Relaxed structures: Fm-3m ZrO2(110) on F-43m TiCoSb(110)

4 cells of ZrO2(110) on 3 of TiCoSb(110), with [1-10] along [1-1-2]; the film is strained by −0.5% and −0.5% in the plane and +0.5% along its normal. The learned potential PET-MAD placed the film on the substrate, for up to three pairs of terminations. DFT then relaxed up to 6 Å on each side of the interface, with the rest of the substrate held and the rest of the film rigid, and the same atoms of each slab alone.

The interface (33 Co, 88 O, 33 Sb, 33 Ti and 44 Zr atoms), relaxed in r2SCAN+rVV10:
231
Lattice="4.1292 5.8395 0 -8.2583 5.8395 0 0 0 56" pbc="T T F"
Sb -0.004 2.806 7.259
Sb -4.133 8.646 7.259
Sb -0.004 8.646 7.259
Co -2.069 4.296 7.606
Co 2.061 4.296 7.606
Ti -4.13 5.751 7.572
Ti -0.001 5.751 7.572
Co -2.069 10.136 7.606
Ti -4.13 11.59 7.572
Ti -2.063 2.92 9.418
Ti -6.192 8.759 9.418
Ti -2.063 8.759 9.418
Co -0.003 1.406 9.487
Sb -6.196 5.836 9.534
Sb -2.067 5.836 9.534
Sb 2.063 5.836 9.534
Co -4.132 7.245 9.487
Co -0.003 7.245 9.487
Sb -0.002 2.91 11.524
Sb -4.131 8.75 11.524
Sb -0.002 8.75 11.524
Co -2.066 4.369 11.576
Co 2.063 4.369 11.576
Ti -4.128 5.83 11.564
Ti 0.001 5.83 11.564
Co -2.066 10.209 11.576
Ti -4.128 11.67 11.564
Co 0 1.46 13.6
Ti -2.065 2.92 13.6
Ti 2.065 2.92 13.6
Sb -6.194 5.84 13.6
Sb -2.065 5.84 13.6
Sb 2.065 5.84 13.6
Co -4.129 7.299 13.6
Co 0 7.299 13.6
Ti -2.065 8.759 13.6
Ti 0 0 15.665
Sb -4.129 2.92 15.665
Sb 0 2.92 15.665
Co -6.194 4.38 15.665
Co -2.065 4.38 15.665
Co 2.065 4.38 15.665
Ti -4.129 5.84 15.665
Ti 0 5.84 15.665
Sb -4.129 8.759 15.665
Co 0 1.46 17.729
Ti -2.065 2.92 17.729
Ti 2.065 2.92 17.729
Sb -6.194 5.84 17.729
Sb -2.065 5.84 17.729
Sb 2.065 5.84 17.729
Co -4.129 7.299 17.729
Co 0 7.299 17.729
Ti -2.065 8.759 17.729
Ti 0 0 19.794
Sb -4.129 2.92 19.794
Sb 0 2.92 19.794
Co -6.194 4.38 19.794
Co -2.065 4.38 19.794
Co 2.065 4.38 19.794
Ti -4.129 5.84 19.794
Ti 0 5.84 19.794
Sb -4.129 8.759 19.794
Co 0 1.46 21.858
Ti -2.065 2.92 21.858
Ti 2.065 2.92 21.858
Sb -6.194 5.84 21.858
Sb -2.065 5.84 21.858
Sb 2.065 5.84 21.858
Co -4.129 7.299 21.858
Co 0 7.299 21.858
Ti -2.065 8.759 21.858
Sb -0.007 2.909 23.922
Co 2.058 4.369 23.927
Ti -4.117 5.819 23.922
Ti -0.01 5.832 23.93
Ti 4.115 5.822 23.918
Sb -4.128 8.746 23.911
Sb -0.004 8.749 23.923
Co -2.069 10.195 23.889
Co -2.062 4.373 23.951
Sb -6.206 5.818 25.921
Co -4.13 7.242 25.929
Co -0.014 1.424 25.97
Ti -2.096 2.912 25.996
Sb -2.023 5.828 26.043
Sb 2.021 5.828 25.987
Co 0.005 7.306 25.994
Ti -6.182 8.747 25.97
Ti -2.069 8.717 25.978
Sb -0.007 2.953 27.934
Ti -4.237 5.739 27.979
Sb -4.168 8.643 28.027
Co -2.096 10.199 27.983
Ti -4.101 11.525 27.956
Co 1.982 4.412 28.07
Sb 0.014 8.731 28.093
Co -1.975 4.497 28.192
Ti 0.098 5.877 28.331
O 2.791 5.776 29.281
O -3.076 5.67 29.476
O 0.357 6.003 30.427
Zr -2.014 9.961 30.601
Zr 0.105 3.878 30.727
Zr -3.759 7.149 30.722
Zr 2.299 7.081 30.723
O -1.88 3.343 30.781
O -5.587 6.152 30.814
O -3.945 9.29 30.81
O 0.207 1.779 30.944
O -1.765 7.851 30.86
O 1.45 3.497 32.321
O -4.787 3.8 32.302
O 2.918 6.009 32.347
Zr -0.771 6.878 32.32
O -2.9 6.097 32.385
Zr -6.73 7.003 32.384
O -0.715 4.801 32.514
O 1.117 7.703 32.492
Zr -2.749 3.979 32.58
O -4.815 7.745 32.613
Zr -4.746 9.848 32.637
O -2.906 10.79 32.588
O -1.598 7.644 34.114
O 0.414 1.748 34.151
O -1.651 3.201 34.246
Zr -1.645 9.902 34.23
Zr 0.397 4.004 34.284
O 0.432 6.111 34.334
O -5.716 6.17 34.317
Zr -3.734 6.899 34.299
Zr 2.395 6.86 34.274
O -3.656 9.087 34.322
O -3.678 4.699 34.377
O 2.481 4.661 34.386
O 1.422 3.256 36.084
Zr -2.705 3.984 36.084
O -0.637 4.713 36.084
O -2.707 6.175 36.084
O 3.487 6.175 36.084
Zr -6.834 6.904 36.084
Zr -0.64 6.904 36.084
O -4.767 7.632 36.084
O 1.427 7.632 36.084
O -0.642 9.095 36.084
Zr -4.769 9.823 36.084
O -2.702 10.552 36.084
O 0.395 1.793 37.89
O -1.675 3.256 37.889
Zr 0.392 3.984 37.889
O -3.734 4.713 37.89
O 2.459 4.713 37.89
O -5.804 6.175 37.889
O 0.39 6.175 37.889
Zr -3.737 6.904 37.889
Zr 2.457 6.904 37.889
O -1.67 7.632 37.89
O -3.739 9.095 37.889
Zr -1.672 9.823 37.889
O 1.422 3.256 39.695
Zr -2.705 3.984 39.695
O -0.637 4.713 39.695
O -2.707 6.175 39.695
O 3.487 6.175 39.695
Zr -6.834 6.904 39.695
Zr -0.64 6.904 39.695
O -4.767 7.632 39.695
O 1.427 7.632 39.695
O -0.642 9.095 39.695
Zr -4.769 9.823 39.695
O -2.702 10.552 39.695
O 0.395 1.793 41.501
O -1.675 3.256 41.5
Zr 0.392 3.984 41.5
O -3.734 4.713 41.501
O 2.459 4.713 41.501
O -5.804 6.175 41.5
O 0.39 6.175 41.5
Zr -3.737 6.904 41.5
Zr 2.457 6.904 41.5
O -1.67 7.632 41.501
O -3.739 9.095 41.5
Zr -1.672 9.823 41.5
O 1.422 3.256 43.306
Zr -2.705 3.984 43.306
O -0.637 4.713 43.306
O -2.707 6.175 43.306
O 3.487 6.175 43.306
Zr -6.834 6.904 43.306
Zr -0.64 6.904 43.306
O -4.767 7.632 43.306
O 1.427 7.632 43.306
O -0.642 9.095 43.306
Zr -4.769 9.823 43.306
O -2.702 10.552 43.306
Zr 0.394 3.982 45.029
Zr -3.735 6.902 45.029
Zr 2.459 6.902 45.029
Zr -1.67 9.822 45.029
O 0.41 1.783 45.103
O -1.655 3.242 45.099
O -3.72 4.703 45.103
O 2.474 4.703 45.103
O -5.784 6.162 45.099
O 0.41 6.162 45.099
O -1.655 7.623 45.103
O -3.719 9.082 45.099
O 1.414 3.262 46.9
O -0.659 4.728 46.905
O -2.715 6.181 46.9
O 3.478 6.181 46.9
O -4.788 7.648 46.905
O 1.405 7.648 46.905
O -0.651 9.101 46.9
O -2.724 10.568 46.905
Zr -2.712 3.988 47.083
Zr -6.841 6.908 47.083
Zr -0.647 6.908 47.083
Zr -4.776 9.828 47.083
Zr 0.385 3.988 48.484
Zr -3.745 6.908 48.484
Zr 2.449 6.908 48.484
Zr -1.68 9.828 48.484
O 0.36 1.816 48.745
O -3.769 4.736 48.745
O 2.425 4.736 48.745
O -1.704 7.656 48.745
O -1.634 3.228 48.75
O -5.763 6.147 48.75
O 0.43 6.148 48.75
O -3.699 9.067 48.75

The strained slab of Fm-3m ZrO2(110) alone (88 O and 44 Zr atoms), relaxed in r2SCAN+rVV10:
132
Lattice="4.1292 5.8395 0 -8.2583 5.8395 0 0 0 32" pbc="T T F"
O -1.815 3.258 6.912
O -5.945 6.178 6.912
O 0.247 6.175 6.912
O -3.882 9.095 6.912
O 0.172 1.848 6.957
O -3.957 4.768 6.957
O 2.239 4.771 6.957
O -1.89 7.691 6.957
Zr 0.148 4.058 7.213
Zr -3.982 6.977 7.213
Zr 2.215 6.976 7.213
Zr -1.914 9.896 7.213
Zr -2.92 4.037 8.562
Zr -7.05 6.957 8.561
Zr -0.856 6.957 8.561
Zr -4.985 9.877 8.562
O 1.161 3.34 8.79
O -0.916 4.81 8.789
O -2.968 6.261 8.79
O 3.226 6.26 8.792
O -5.045 7.729 8.788
O 1.148 7.729 8.786
O -0.903 9.18 8.792
O -2.981 10.649 8.786
O 0.558 1.579 10.586
O -3.571 4.498 10.586
O 2.621 4.498 10.587
O -1.508 7.418 10.587
O -1.506 3.037 10.681
Zr 0.375 3.897 10.716
O -5.635 5.957 10.681
O 0.56 5.957 10.682
Zr -3.754 6.817 10.716
Zr 2.44 6.817 10.717
O -3.57 8.877 10.681
Zr -1.69 9.737 10.717
O 1.382 3.185 12.438
Zr -2.744 3.913 12.438
O -0.677 4.641 12.439
O -2.747 6.104 12.438
O 3.447 6.104 12.438
Zr -6.873 6.832 12.438
Zr -0.68 6.832 12.438
O -4.806 7.561 12.439
O 1.387 7.561 12.439
O -0.682 9.024 12.438
Zr -4.809 9.752 12.438
O -2.742 10.481 12.439
O 0.355 1.722 14.245
O -1.714 3.184 14.244
Zr 0.353 3.913 14.244
O -3.774 4.641 14.245
O 2.42 4.641 14.245
O -5.843 6.104 14.244
O 0.35 6.104 14.244
Zr -3.777 6.832 14.244
Zr 2.417 6.832 14.244
O -1.71 7.561 14.245
O -3.779 9.024 14.244
Zr -1.712 9.752 14.244
O 1.382 3.185 16.05
Zr -2.744 3.913 16.049
O -0.677 4.641 16.05
O -2.747 6.104 16.05
O 3.447 6.104 16.05
Zr -6.873 6.832 16.049
Zr -0.68 6.832 16.049
O -4.806 7.561 16.05
O 1.387 7.561 16.05
O -0.682 9.024 16.05
Zr -4.809 9.752 16.049
O -2.742 10.481 16.05
O 0.355 1.722 17.855
O -1.714 3.184 17.855
Zr 0.353 3.913 17.855
O -3.774 4.641 17.855
O 2.42 4.641 17.855
O -5.843 6.104 17.855
O 0.35 6.104 17.855
Zr -3.777 6.832 17.855
Zr 2.417 6.832 17.855
O -1.71 7.561 17.855
O -3.779 9.024 17.855
Zr -1.712 9.752 17.855
O 1.382 3.185 19.661
Zr -2.744 3.913 19.66
O -0.677 4.641 19.661
O -2.747 6.104 19.661
O 3.447 6.104 19.661
Zr -6.873 6.832 19.66
Zr -0.68 6.832 19.66
O -4.806 7.561 19.661
O 1.387 7.561 19.661
O -0.682 9.024 19.661
Zr -4.809 9.752 19.66
O -2.742 10.481 19.661
Zr 0.354 3.911 21.384
Zr -3.775 6.831 21.384
Zr 2.419 6.831 21.384
Zr -1.71 9.751 21.384
O 0.37 1.712 21.458
O -1.694 3.171 21.454
O -3.759 4.632 21.458
O 2.434 4.632 21.458
O -5.824 6.091 21.454
O 0.37 6.091 21.454
O -1.695 7.551 21.458
O -3.759 9.01 21.454
O 1.374 3.191 23.255
O -0.699 4.657 23.26
O -2.755 6.11 23.255
O 3.439 6.11 23.255
O -4.828 7.577 23.26
O 1.366 7.577 23.26
O -0.691 9.03 23.255
O -2.763 10.496 23.26
Zr -2.751 3.917 23.438
Zr -6.88 6.837 23.438
Zr -0.687 6.837 23.438
Zr -4.816 9.757 23.438
Zr 0.345 3.917 24.839
Zr -3.784 6.837 24.839
Zr 2.409 6.837 24.839
Zr -1.72 9.757 24.839
O 0.321 1.745 25.1
O -1.674 3.157 25.105
O -3.809 4.665 25.1
O 2.385 4.665 25.1
O -5.803 6.076 25.105
O 0.391 6.076 25.105
O -1.744 7.585 25.1
O -3.738 8.996 25.105
